Crystal record: Zr4Ta2SiC4 (C2/m)

This crystal was derived from Zr4Ta2C5 (C2/m; itself a constructed crystal) by replacing 20% of the C by Si in an ordered pattern.

We optimised the atoms and lattice with plane-wave r2SCAN in our DFT code, keeping the symmetry. For comparison we relaxed it with PBEsol (our DFT code) and the machine-learned potential MACE-MPA-0.

Computing times, on virtual CPUs of a shared AMD EPYC server
Method | k-points | One run
r2SCAN (our DFT code) | 7×7×6 | 2.2 min on 1 CPU
PBEsol (our DFT code) | 7×7×6 | 62 s on 1 CPU
SCAN (VASP) | 7×7×6 | not given
MACE-MPA-0 | n/a | under 1 s on 1 CPU
One run is the wall time to compute the 11-atom cell from scratch, at fixed geometry with those k-points, plus any analysis of its bands, orbitals and charges, which differs between methods.

The formation energy's elemental references include diamond-cubic C. The density of states is a broadened average over interpolated bands, and can be 20% or more from the value at the Fermi level itself.

{"space_group": "C2/m (No. 12)", "abc_angstrom": [5.862, 10.088, 5.858], "angles": [90, 111.72, 90], "sites": [["Si", "2a", 0, 0, 0], ["C", "4g", 0, 0.3412, 0], ["C", "4h", 0, 0.155, 0.5], ["Zr", "8j", 0.2539, 0.1882, 0.2558], ["Ta", "4i", 0.7495, 0, 0.2442]]}

Property | Method and value
Formation energy (eV/atom) | r2SCAN gives −0.698, PBEsol gives −0.633, MACE-MPA-0 gives −0.575
Volume per atom (Å³) | r2SCAN gives 14.63, PBEsol gives 14.26, MACE-MPA-0 gives 14.45
Bulk modulus (GPa) | r2SCAN gives 182, PBEsol gives 188, MACE-MPA-0 gives 187
Density of states within 0.4 eV of E_F (states/eV per atom) | r2SCAN gives 0.32, PBEsol gives 0.33

It has no band gap in r2SCAN, and the states at the Fermi level are mainly Zr d and Ta d.

At 0 K, PBEsol finds no imaginary vibration at the zone centre. Its r2SCAN energy of mixing from Zr4Ta2C5 and Zr4Ta2Si5 in the C2/m structure is +169 meV/atom.